Relaxed structures from a DFT study of these cases:
- tetrakis(dimethylamido)hafnium adsorbed on a full inhibitor layer of pivalic acid (bound by tBuCOOH + OH* → C5H9O2* + H2O; 2.8 per nm²) on amorphous SiO2 with 4.1 OH per nm²
- the reaction O-H* + Hf(NMe2)4 → O-Hf(NMe2)3* + HNMe2 (Hf(NMe2)4 = tetrakis(dimethylamido)hafnium) at a full inhibitor layer of pivalic acid (bound by tBuCOOH + OH* → C5H9O2* + H2O; 2.8 per nm²) on amorphous SiO2 with 4.1 OH per nm²
- the reaction [C5H9O2]* + Hf(NMe2)4 → NMe2* + [C5H9O2]Hf(NMe2)3 (Hf(NMe2)4 = tetrakis(dimethylamido)hafnium) at a full inhibitor layer of pivalic acid (bound by tBuCOOH + OH* → C5H9O2* + H2O; 2.8 per nm²) on amorphous SiO2 with 4.1 OH per nm²
- tetrakis(dimethylamido)hafnium adsorbed on a full inhibitor layer of pivalic acid (bound by tBuCOOH + OH* → C5H9O2* + H2O; 2.8 per nm²), less one molecule per cell, on amorphous SiO2 with 4.1 OH per nm²
- the reaction O-H* + Hf(NMe2)4 → O-Hf(NMe2)3* + HNMe2 (Hf(NMe2)4 = tetrakis(dimethylamido)hafnium) at a full inhibitor layer of pivalic acid (bound by tBuCOOH + OH* → C5H9O2* + H2O; 2.8 per nm²), less one molecule per cell, on amorphous SiO2 with 4.1 OH per nm²
- the reaction [C5H9O2]* + Hf(NMe2)4 → NMe2* + [C5H9O2]Hf(NMe2)3 (Hf(NMe2)4 = tetrakis(dimethylamido)hafnium) at a full inhibitor layer of pivalic acid (bound by tBuCOOH + OH* → C5H9O2* + H2O; 2.8 per nm²), less one molecule per cell, on amorphous SiO2 with 4.1 OH per nm²

They can include metastable forms and reference structures, such as a clean host or a free molecule. Learned potentials proposed many of the starting structures, and made any amorphous part.

A slab (C23H60HfN4O63Si29), relaxed in r2SCAN+rVV10 with the first 34 atoms held:
180
Lattice="12.0481 0 0 -0.1842 12.0409 0 0 0 30" pbc="T T F"
H 6.495 8.504 6
H 1.397 2.37 6.221
H 5.891 4.253 6.189
H 11.44 11.547 6.236
O 0.269 11.591 6.618
O 0.771 2.226 6.933
O 8.161 3.645 7.092
H 10.633 4.226 7.212
Si 6.606 3.958 7.436
Si 6.571 8.685 7.449
Si 0.771 0.764 7.654
O 7.192 10.182 7.744
H 2.94 4.14 7.884
Si 9.444 3.98 8.027
O 5.941 2.668 8.148
O 7.549 7.546 8.092
O 5.076 8.57 8.086
O 2.237 0.405 8.21
O 6.488 5.182 8.481
O 9.145 0.083 8.704
O 11.695 0.874 8.784
O 9.067 5.368 8.81
O 3.884 10.753 8.875
O 9.703 2.679 8.951
Si 7.654 6.183 8.968
Si 7.948 10.878 9.001
Si 3.326 0.06 9.346
Si 10.2 1.178 9.301
Si 4.285 9.267 9.312
O 8.806 9.659 9.647
O 2.968 8.441 9.835
O 6.863 11.426 10.101
O 5.329 9.28 10.562
O 2.308 11.819 10.685
Si 3.007 4.306 9.334
O 2.998 5.899 9.48
O 4.468 1.166 9.66
Si 5.356 2.519 9.664
O 4.38 3.753 9.985
O 1.801 3.607 10.163
O 7.33 6.455 10.522
Si 2.842 7.03 10.594
O 6.516 2.619 10.809
O 10.332 1.101 10.898
Si 9.198 9.486 11.212
O 1.407 6.803 11.319
O 11.725 3.29 11.546
O 10.676 10.048 11.454
O 4.134 7.036 11.591
Si 1.294 3.334 11.681
O 9.028 7.98 11.738
Si 7.098 11.492 11.705
O 9.023 3.183 11.759
Si 10.442 2.382 11.895
Si 4.992 8.39 11.923
Si 7.595 2.444 12.005
Si 7.707 7.06 11.967
Si 2.011 0.309 12.13
O 7.94 0.866 12.079
O 8.171 10.363 12.108
O 1.966 1.942 12.221
O 0.318 11.855 12.352
O 6.428 7.927 12.518
O 1.685 4.588 12.664
O 5.85 11.305 12.714
Si 1.156 6.134 12.788
Si 11.435 10.616 12.757
O 4.017 9.254 12.883
O 8.103 5.914 13.015
O 0.29 9.376 13.246
O 2.761 11.634 13.246
O 10.712 1.803 13.36
O 11.701 6.147 13.407
O 7.097 2.785 13.517
O 1.932 7.202 13.76
O 10.36 11.224 13.842
Si 3.372 10.295 13.947
Si 1.134 8.518 14.335
Si 10.312 0.69 14.427
H 4.839 5.588 14.361
H 7.933 10.225 14.401
Si 5.946 11.285 14.366
Si 8.55 5.746 14.566
Si 7.41 1.862 14.827
O 9.135 4.263 14.769
O 6.24 0.76 14.895
O 8.801 1.015 14.888
O 2.262 9.543 14.865
O 7.118 10.32 14.904
O 4.544 10.749 14.947
Si 11.305 6.556 14.972
O 9.702 6.825 14.966
H 5.372 7.886 15.245
C 4.451 5.286 15.335
H 3.37 5.443 15.337
O 7.158 6.112 15.355
O 0.033 7.95 15.366
H 4.642 4.217 15.469
O 11.811 2.927 15.639
O 11.34 0.753 15.723
H 9.355 3.944 15.674
H 9.753 9.3 15.766
H 2.423 0.736 15.861
H 11.829 4.537 15.912
C 12.01 1.846 16.141
O 11.834 5.505 16.051
H 3.841 7.842 16.141
O 7.258 2.705 16.217
C 4.905 7.607 16.19
C 6.564 5.802 16.528
C 5.076 6.108 16.474
H 11.042 10.256 16.513
C 10.016 9.91 16.642
H 9.351 10.79 16.634
H 1.196 11.548 16.611
H 2.29 3.178 16.708
C 1.905 0.448 16.78
H 5.35 8.217 16.98
C 0.948 1.554 17.248
O 9.244 3.073 17.179
H 8.211 8.014 17.246
C 8.105 2.677 17.281
H 7.238 0.132 17.451
H 2.663 0.281 17.548
O 7.173 5.358 17.468
C 1.726 2.826 17.574
H 2.392 9.432 17.567
H 1.39 7.974 17.652
H 5.474 1.957 17.796
C 4.411 5.745 17.796
H 3.357 6.028 17.757
H 1.061 3.632 17.891
N 9.884 9.162 17.864
H 4.463 4.672 17.981
C 8.528 8.682 18.06
H 7.805 9.512 18.108
H 8.84 0.306 18.196
H 11.671 0.147 18.266
C 7.775 0.519 18.32
C 1.912 8.724 18.259
H 2.429 2.622 18.384
C 0.142 1.086 18.471
C 7.53 2.03 18.521
H 10.981 4.825 18.514
H 9.606 5.92 18.621
H 4.879 6.262 18.635
C 6.033 2.298 18.668
H 11.461 1.844 18.764
H 5.853 3.363 18.808
H 2.716 8.206 18.807
H 8.44 8.119 18.999
C 10.467 5.537 19.174
N 0.993 9.389 19.164
H 7.237 12.026 19.204
H 0.825 0.922 19.306
Hf 11.162 8.616 19.352
H 5.662 1.765 19.546
H 2.224 11.08 19.482
H 1.052 5.416 19.625
N 11.348 6.605 19.594
H 9.35 2.316 19.675
C 8.283 2.521 19.754
H 8.15 3.595 19.882
H 10.089 4.971 20.04
C 1.687 10.3 20.044
H 9.617 11.082 20.129
C 0.47 6.089 20.274
H 7.896 2.012 20.639
H 1.135 6.903 20.584
H 2.441 9.779 20.657
H 0.983 10.79 20.72
N 10.436 9.403 21.084
C 9.7 10.648 21.129
H 0.201 5.518 21.177
H 8.678 10.508 21.517
H 10.191 11.389 21.778
H 11.088 7.852 22.337
C 10.538 8.795 22.392
H 9.548 8.577 22.822
H 11.061 9.452 23.103

A slab (C23H60HfN4O63Si29), relaxed in r2SCAN+rVV10 with the first 34 atoms held:
180
Lattice="12.0481 0 0 -0.1842 12.0409 0 0 0 30" pbc="T T F"
H 6.495 8.504 6
H 1.397 2.37 6.221
H 5.891 4.253 6.189
H 11.44 11.547 6.236
O 0.269 11.591 6.618
O 0.771 2.226 6.933
O 8.161 3.645 7.092
H 10.633 4.226 7.212
Si 6.606 3.958 7.436
Si 6.571 8.685 7.449
Si 0.771 0.764 7.654
O 7.192 10.182 7.744
H 2.94 4.14 7.884
Si 9.444 3.98 8.027
O 5.941 2.668 8.148
O 7.549 7.546 8.092
O 5.076 8.57 8.086
O 2.237 0.405 8.21
O 6.488 5.182 8.481
O 9.145 0.083 8.704
O 11.695 0.874 8.784
O 9.067 5.368 8.81
O 3.884 10.753 8.875
O 9.703 2.679 8.951
Si 7.654 6.183 8.968
Si 7.948 10.878 9.001
Si 3.326 0.06 9.346
Si 10.2 1.178 9.301
Si 4.285 9.267 9.312
O 8.806 9.659 9.647
O 2.968 8.441 9.835
O 6.863 11.426 10.101
O 5.329 9.28 10.562
O 2.308 11.819 10.685
Si 3.006 4.306 9.334
O 2.992 5.899 9.484
O 4.467 1.167 9.659
Si 5.355 2.519 9.662
O 4.379 3.754 9.984
O 1.802 3.604 10.163
O 7.328 6.455 10.522
Si 2.841 7.031 10.598
O 6.521 2.619 10.799
O 10.334 1.101 10.898
Si 9.199 9.485 11.213
O 1.408 6.807 11.329
O 11.726 3.291 11.545
O 10.676 10.045 11.461
O 4.136 7.038 11.592
Si 1.295 3.334 11.682
O 9.028 7.978 11.735
Si 7.098 11.492 11.705
O 9.026 3.183 11.758
Si 10.445 2.382 11.895
Si 4.993 8.391 11.924
Si 7.597 2.444 11.995
Si 7.706 7.06 11.965
Si 2.011 0.307 12.131
O 7.942 0.866 12.074
O 8.169 10.361 12.107
O 1.965 1.94 12.221
O 0.319 11.851 12.355
O 6.431 7.93 12.517
O 1.685 4.588 12.663
O 5.85 11.309 12.714
Si 1.158 6.134 12.797
Si 11.434 10.615 12.766
O 4.018 9.255 12.885
O 8.103 5.913 13.012
O 2.76 11.63 13.248
O 0.289 9.375 13.259
O 10.718 1.804 13.362
O 11.703 6.147 13.417
O 7.086 2.789 13.501
O 1.934 7.198 13.772
O 10.355 11.228 13.843
Si 3.373 10.294 13.952
Si 1.136 8.515 14.346
H 7.902 10.181 14.337
Si 10.305 0.694 14.428
Si 5.947 11.288 14.366
Si 8.55 5.746 14.562
Si 7.4 1.872 14.812
O 9.136 4.264 14.768
O 6.237 0.763 14.894
O 8.793 1.029 14.878
H 4.676 5.339 14.855
O 2.267 9.54 14.873
O 7.131 10.331 14.893
O 4.546 10.751 14.949
Si 11.304 6.556 14.981
O 9.699 6.826 14.968
H 5.259 7.759 15.175
O 7.142 6.112 15.339
O 0.032 7.949 15.378
O 11.32 0.749 15.733
O 11.794 2.922 15.669
H 9.35 3.943 15.672
H 9.804 9.395 15.808
H 11.816 4.534 15.926
C 4.424 5.26 15.915
H 2.382 0.703 15.955
H 3.361 5.483 16.033
O 11.827 5.503 16.06
C 11.978 1.839 16.174
O 7.237 2.738 16.186
H 4.6 4.232 16.24
C 5.007 7.68 16.232
H 3.954 7.939 16.361
C 6.707 5.885 16.595
H 11.084 10.288 16.642
C 10.05 9.947 16.726
H 1.126 11.53 16.685
H 2.26 3.144 16.792
C 5.243 6.258 16.755
H 5.606 8.414 16.777
H 9.397 10.835 16.754
C 1.842 0.424 16.864
H 8.209 8.088 17.12
O 9.217 3.022 17.183
C 0.885 1.541 17.306
C 8.06 2.683 17.267
O 7.417 5.416 17.451
H 7.484 0.095 17.577
H 2.58 0.25 17.649
H 5.481 1.621 17.636
C 1.667 2.807 17.645
H 2.332 9.568 17.634
H 1.396 8.066 17.684
H 1.001 3.62 17.935
N 9.877 9.126 17.895
C 8.509 8.657 18.01
H 7.8 9.493 18.121
C 4.849 6.166 18.224
H 11.579 0.147 18.304
H 3.782 6.372 18.327
C 1.888 8.821 18.309
H 5.573 3.209 18.41
H 8.943 0.509 18.497
C 7.856 0.602 18.471
C 0.049 1.085 18.514
C 7.427 2.085 18.504
C 5.902 2.172 18.478
H 2.345 2.603 18.476
H 10.986 4.793 18.483
H 5.049 5.176 18.633
H 9.612 5.873 18.69
H 11.363 1.848 18.786
H 5.402 6.891 18.824
H 2.719 8.325 18.835
H 8.383 7.999 18.879
C 10.505 5.487 19.187
N 0.95 9.414 19.244
H 7.442 0.093 19.344
H 0.713 0.924 19.364
H 5.506 1.746 19.402
Hf 11.149 8.563 19.384
H 1.126 5.399 19.496
N 11.399 6.553 19.583
H 2.129 11.128 19.636
C 7.997 2.772 19.744
H 9.084 2.699 19.764
H 7.726 3.829 19.754
H 10.178 4.9 20.059
C 0.555 6.031 20.194
C 1.617 10.308 20.162
H 9.451 10.921 20.204
H 1.216 6.842 20.518
H 7.597 2.295 20.641
H 2.387 9.784 20.752
H 0.899 10.747 20.858
H 0.327 5.414 21.078
N 10.379 9.282 21.126
C 9.594 10.496 21.201
H 8.598 10.316 21.636
H 10.083 11.262 21.825
H 11.132 7.751 22.348
C 10.55 8.673 22.427
H 9.583 8.418 22.888
H 11.073 9.345 23.126

A slab (C23H60HfN4O63Si29), relaxed in r2SCAN+rVV10 with the first 34 atoms held:
180
Lattice="12.0481 0 0 -0.1842 12.0409 0 0 0 30" pbc="T T F"
H 6.495 8.504 6
H 1.397 2.37 6.221
H 5.891 4.253 6.189
H 11.44 11.547 6.236
O 0.269 11.591 6.618
O 0.771 2.226 6.933
O 8.161 3.645 7.092
H 10.633 4.226 7.212
Si 6.606 3.958 7.436
Si 6.571 8.685 7.449
Si 0.771 0.764 7.654
O 7.192 10.182 7.744
H 2.94 4.14 7.884
Si 9.444 3.98 8.027
O 5.941 2.668 8.148
O 7.549 7.546 8.092
O 5.076 8.57 8.086
O 2.237 0.405 8.21
O 6.488 5.182 8.481
O 9.145 0.083 8.704
O 11.695 0.874 8.784
O 9.067 5.368 8.81
O 3.884 10.753 8.875
O 9.703 2.679 8.951
Si 7.654 6.183 8.968
Si 7.948 10.878 9.001
Si 3.326 0.06 9.346
Si 10.2 1.178 9.301
Si 4.285 9.267 9.312
O 8.806 9.659 9.647
O 2.968 8.441 9.835
O 6.863 11.426 10.101
O 5.329 9.28 10.562
O 2.308 11.819 10.685
Si 3.004 4.305 9.334
O 2.989 5.898 9.485
O 4.467 1.167 9.66
Si 5.354 2.52 9.663
O 4.378 3.754 9.983
O 1.801 3.599 10.161
O 7.327 6.456 10.522
Si 2.84 7.031 10.598
O 6.517 2.621 10.803
O 10.335 1.103 10.898
Si 9.199 9.486 11.213
O 1.408 6.809 11.331
O 11.726 3.293 11.547
O 10.678 10.041 11.463
O 4.135 7.038 11.592
Si 1.295 3.331 11.68
O 9.026 7.979 11.735
Si 7.099 11.495 11.706
O 9.024 3.187 11.753
Si 10.442 2.385 11.893
Si 4.992 8.392 11.924
Si 7.597 2.447 11.997
Si 7.704 7.063 11.965
Si 2.011 0.305 12.132
O 7.944 0.869 12.07
O 8.171 10.364 12.108
O 1.963 1.937 12.22
O 0.322 11.843 12.357
O 6.43 7.933 12.517
O 1.694 4.584 12.659
O 5.854 11.316 12.72
Si 1.165 6.129 12.797
Si 11.438 10.606 12.768
O 4.02 9.257 12.885
O 8.096 5.916 13.014
O 2.761 11.63 13.25
O 0.288 9.364 13.264
O 10.708 1.802 13.357
O 11.714 6.135 13.424
O 7.092 2.786 13.507
O 1.944 7.192 13.771
O 10.366 11.221 13.851
Si 3.375 10.294 13.953
Si 1.143 8.506 14.347
Si 10.308 0.691 14.425
H 7.909 10.195 14.351
Si 5.948 11.294 14.372
Si 8.561 5.747 14.557
O 9.16 4.267 14.739
Si 7.41 1.867 14.817
O 6.237 0.768 14.908
O 8.793 1.009 14.871
O 2.271 9.536 14.873
O 7.131 10.335 14.901
H 4.68 5.246 15
Si 11.307 6.545 14.985
O 9.705 6.833 14.961
O 4.547 10.754 14.951
H 5.227 7.685 15.147
O 7.162 6.102 15.356
O 0.047 7.932 15.383
O 11.933 2.909 15.587
H 9.389 3.939 15.637
O 11.314 0.772 15.732
H 9.821 9.38 15.833
H 11.853 4.521 15.898
H 2.473 0.824 16.014
C -0.029 1.843 16.149
C 4.45 5.244 16.067
O 11.795 5.481 16.071
O 7.277 2.734 16.196
H 3.392 5.49 16.19
C 5.042 7.676 16.221
H 4 7.953 16.397
H 4.62 4.237 16.458
C 6.754 5.893 16.625
H 11.137 10.257 16.626
H 1.203 11.58 16.587
H 5.678 8.437 16.68
C 10.095 9.948 16.734
H 9.468 10.856 16.746
C 5.299 6.287 16.817
C 1.884 0.47 16.864
H 2.2 3.208 16.931
O 9.292 3.015 17.127
H 8.198 8.153 17.22
C 0.872 1.533 17.322
C 8.132 2.693 17.251
O 7.476 5.415 17.466
H 7.426 0.14 17.593
H 2.285 9.679 17.614
H 2.574 0.257 17.683
H 5.521 1.78 17.743
C 1.595 2.806 17.746
H 1.325 8.193 17.653
N 9.913 9.165 17.928
H 0.887 3.578 18.052
C 8.531 8.755 18.077
H 11.57 0.057 18.197
H 7.854 9.622 18.152
C 4.956 6.284 18.303
C 1.865 8.913 18.281
H 8.957 0.471 18.426
H 3.891 6.483 18.427
C 7.877 0.625 18.463
C 0.01 0.992 18.473
C 7.53 2.129 18.518
H 5.743 3.355 18.521
H 10.881 4.938 18.509
C 6.013 2.3 18.566
H 2.253 2.588 18.59
H 2.714 8.381 18.738
H 11.296 1.722 18.757
H 5.184 5.327 18.77
H 5.517 7.056 18.834
H 9.564 6.016 18.95
H 8.391 8.151 18.982
H 0.647 0.802 19.339
H 1.16 5.491 19.29
C 10.508 5.595 19.306
N 0.991 9.48 19.291
H 7.488 0.138 19.361
Hf 11.191 8.637 19.433
H 5.64 1.89 19.506
N 11.459 6.634 19.639
H 9.274 2.658 19.7
C 8.192 2.784 19.728
H 2.201 11.168 19.697
H 7.974 3.852 19.75
C 0.673 6.08 20.082
H 10.286 4.967 20.183
C 1.714 10.325 20.21
H 9.715 11.066 20.222
H 1.365 6.873 20.38
H 7.811 2.326 20.643
H 2.512 9.769 20.729
H 0.539 5.413 20.949
H 1.039 10.732 20.966
N 10.382 9.316 21.174
C 9.684 10.584 21.205
H 8.624 10.464 21.482
H 10.131 11.28 21.932
H 10.854 7.689 22.404
C 10.337 8.649 22.456
H 9.302 8.458 22.78
H 10.815 9.252 23.243

A slab (C15H36O63Si29), relaxed in r2SCAN+rVV10 with the first 34 atoms held:
143
Lattice="12.0481 0 0 -0.1842 12.0409 0 0 0 27.5" pbc="T T F"
H 6.495 8.504 6
H 1.397 2.37 6.221
H 5.891 4.253 6.189
H 11.44 11.547 6.235
O 0.269 11.591 6.618
O 0.771 2.226 6.933
O 8.161 3.645 7.092
H 10.633 4.226 7.212
Si 6.606 3.958 7.436
Si 6.571 8.685 7.449
Si 0.771 0.764 7.654
O 7.192 10.182 7.743
H 2.94 4.14 7.884
Si 9.444 3.98 8.027
O 5.941 2.668 8.148
O 7.549 7.546 8.092
O 5.076 8.57 8.086
O 2.237 0.405 8.21
O 6.488 5.182 8.481
O 9.145 0.083 8.704
O 11.695 0.874 8.784
O 9.067 5.368 8.81
O 3.884 10.753 8.875
O 9.703 2.679 8.951
Si 7.654 6.183 8.968
Si 7.948 10.878 9
Si 3.326 0.06 9.347
Si 10.2 1.178 9.301
Si 4.285 9.267 9.312
O 8.806 9.659 9.647
O 2.968 8.441 9.835
O 6.863 11.426 10.101
O 5.329 9.28 10.562
O 2.308 11.819 10.685
Si 3.005 4.303 9.336
O 2.99 5.896 9.487
O 4.469 1.166 9.66
Si 5.357 2.519 9.665
O 4.381 3.753 9.984
O 1.803 3.597 10.166
O 7.313 6.464 10.514
Si 2.843 7.031 10.598
O 6.52 2.618 10.807
O 10.335 1.097 10.897
Si 9.194 9.483 11.214
O 1.414 6.809 11.334
O 10.671 10.038 11.473
O 11.728 3.282 11.554
O 4.138 7.039 11.591
Si 1.297 3.326 11.685
O 9.021 7.975 11.733
Si 7.096 11.496 11.705
O 9.03 3.178 11.762
Si 10.446 2.372 11.9
Si 4.992 8.393 11.925
Si 7.6 2.442 12.002
Si 7.697 7.061 11.957
Si 2.008 0.301 12.132
O 7.95 0.865 12.071
O 8.16 10.356 12.109
O 1.968 1.934 12.226
O 0.314 11.846 12.35
O 6.43 7.935 12.521
O 1.69 4.583 12.664
O 5.846 11.33 12.718
Si 1.164 6.128 12.797
Si 11.444 10.602 12.771
O 4.023 9.255 12.891
O 8.084 5.896 12.985
O 0.318 9.369 13.245
O 2.749 11.619 13.252
O 10.716 1.778 13.359
O 11.704 6.141 13.403
O 7.096 2.777 13.514
O 1.936 7.183 13.785
O 10.38 11.201 13.873
Si 3.372 10.29 13.959
Si 1.14 8.505 14.35
H 7.845 10.123 14.253
Si 10.315 0.674 14.436
Si 5.947 11.305 14.371
Si 8.555 5.733 14.527
O 9.172 4.26 14.704
Si 7.421 1.866 14.828
O 6.245 0.771 14.928
O 8.802 1.007 14.881
O 9.681 6.84 14.921
O 2.276 9.524 14.885
O 7.148 10.357 14.875
O 4.545 10.764 14.949
Si 11.282 6.558 14.957
H 4.607 5.433 15.085
H 5.359 7.813 15.192
O 7.149 6.067 15.322
O 0.013 7.949 15.363
O 11.929 2.894 15.573
H 9.417 3.935 15.599
O 11.317 0.754 15.751
H 2.523 0.904 15.915
H 11.815 4.531 15.869
O 11.75 5.488 16.047
C -0.013 1.831 16.138
O 7.297 2.737 16.208
C 4.448 5.423 16.164
C 5.184 7.817 16.268
H 3.411 5.707 16.361
H 4.603 4.406 16.531
H 4.158 8.143 16.453
H 1.309 11.617 16.489
C 6.811 5.957 16.623
H 5.86 8.549 16.714
C 1.968 0.515 16.773
H 2.185 3.264 16.854
C 5.385 6.422 16.868
O 9.336 3.038 17.083
C 8.173 2.745 17.245
C 0.937 1.539 17.279
O 7.566 5.51 17.452
H 2.686 0.307 17.569
C 1.632 2.833 17.69
H 7.528 0.219 17.779
H 5.584 1.821 17.841
H 0.915 3.58 18.035
H 11.716 0.011 18.179
C 5.114 6.453 18.369
C 0.146 0.951 18.455
H 2.335 2.625 18.499
H 5.784 3.462 18.473
H 4.095 6.796 18.548
H 9.048 0.638 18.593
C 7.966 0.772 18.614
C 7.593 2.27 18.558
C 6.075 2.42 18.609
H 11.428 1.651 18.794
H 5.23 5.467 18.819
H 5.802 7.132 18.876
H 0.83 0.762 19.284
H 7.579 0.347 19.542
H 5.718 2.09 19.587
H 9.343 2.937 19.659
C 8.258 3.026 19.708
H 8 4.085 19.667
H 7.915 2.613 20.658

A slab (C15H36O63Si29), relaxed in r2SCAN+rVV10 with the first 34 atoms held:
143
Lattice="12.0481 0 0 -0.1842 12.0409 0 0 0 27.5" pbc="T T F"
H 6.495 8.504 6
H 1.397 2.37 6.221
H 5.891 4.253 6.189
H 11.44 11.547 6.235
O 0.269 11.591 6.618
O 0.771 2.226 6.933
O 8.161 3.645 7.092
H 10.633 4.226 7.212
Si 6.606 3.958 7.436
Si 6.571 8.685 7.449
Si 0.771 0.764 7.654
O 7.192 10.182 7.743
H 2.94 4.14 7.884
Si 9.444 3.98 8.027
O 5.941 2.668 8.148
O 7.549 7.546 8.092
O 5.076 8.57 8.086
O 2.237 0.405 8.21
O 6.488 5.182 8.481
O 9.145 0.083 8.704
O 11.695 0.874 8.784
O 9.067 5.368 8.81
O 3.884 10.753 8.875
O 9.703 2.679 8.951
Si 7.654 6.183 8.968
Si 7.948 10.878 9
Si 3.326 0.06 9.347
Si 10.2 1.178 9.301
Si 4.285 9.267 9.312
O 8.806 9.659 9.647
O 2.968 8.441 9.835
O 6.863 11.426 10.101
O 5.329 9.28 10.562
O 2.308 11.819 10.685
Si 3.005 4.297 9.333
O 2.999 5.892 9.464
O 4.473 1.163 9.657
Si 5.357 2.517 9.663
O 4.378 3.749 9.987
O 1.801 3.594 10.162
O 7.305 6.456 10.515
Si 2.847 7.022 10.578
O 6.528 2.625 10.796
O 10.324 1.098 10.906
Si 9.187 9.477 11.219
O 1.408 6.791 11.294
O 10.661 10.015 11.504
O 11.725 3.268 11.557
O 4.139 7.025 11.573
Si 1.296 3.309 11.679
O 9.005 7.967 11.732
Si 7.083 11.491 11.704
O 9.03 3.168 11.8
Si 10.448 2.36 11.926
Si 4.978 8.387 11.919
Si 7.588 2.442 12.006
Si 7.676 7.064 11.954
Si 1.999 0.281 12.138
O 7.926 0.863 12.08
O 8.15 10.353 12.11
O 1.958 1.918 12.225
O 0.304 11.811 12.288
O 6.417 7.941 12.519
O 1.679 4.574 12.654
O 5.825 11.31 12.701
Si 1.156 6.121 12.757
Si 11.431 10.609 12.795
O 4.003 9.227 12.889
O 8.04 5.906 13.002
O 2.765 11.58 13.219
O 11.687 6.149 13.347
O 0.257 9.362 13.327
O 10.737 1.818 13.417
O 7.049 2.788 13.505
O 1.926 7.175 13.741
O 10.352 11.234 13.87
Si 3.355 10.266 13.96
H 7.84 10.158 14.204
Si 1.138 8.476 14.362
Si 5.921 11.289 14.351
Si 10.269 0.69 14.459
Si 8.506 5.789 14.544
O 8.738 1.026 14.833
Si 7.35 1.86 14.811
O 9.085 4.307 14.776
O 7.158 10.38 14.848
O 6.178 0.763 14.896
Si 11.271 6.521 14.906
O 9.684 6.858 14.894
O 2.278 9.484 14.895
O 4.544 10.713 14.948
O 0.987 0.22 15.111
H 5.064 7.589 15.083
O 7.149 6.241 15.367
O 0.065 7.836 15.398
H 4.3 6.07 15.566
H 9.175 3.948 15.695
H 11.25 4.496 15.84
O 11.051 0.874 15.907
O 11.699 5.341 15.926
C 4.629 7.047 15.923
C 0.328 0.618 16.041
O 7.22 2.699 16.216
H 3.752 7.598 16.266
H 6.659 8.798 16.63
C 6.858 6.129 16.68
H 2.911 1.1 16.753
H 1.197 3.009 17.01
O 9.243 3.099 17.077
C 5.624 6.923 17.077
C 8.107 2.708 17.238
H 2.302 11.505 17.246
C 0.856 0.892 17.432
O 7.554 5.496 17.438
C 2.337 0.52 17.477
C 6.146 8.32 17.465
H 6.825 0.33 17.55
C 0.663 2.387 17.731
H 11.655 2.66 17.718
H 5.297 8.949 17.742
H 8.524 0.218 18.048
H 5.477 2.397 18.02
H 4.56 5.283 18.026
H -0.04 11.026 18.222
C 7.542 0.609 18.324
C 4.96 6.265 18.285
H 6.828 8.257 18.315
C 0.057 0.052 18.437
H 11.05 0.324 18.423
H 2.731 0.719 18.475
C 7.579 2.137 18.532
H 4.132 6.889 18.624
H 1.063 2.606 18.723
C 6.169 2.654 18.822
H 6.175 3.736 18.948
H 5.667 6.146 19.106
H 7.235 0.137 19.26
H 0.447 0.229 19.442
H 9.534 2.111 19.483
H 5.809 2.197 19.747
C 8.532 2.501 19.666
H 8.606 3.584 19.773
H 8.161 2.081 20.602
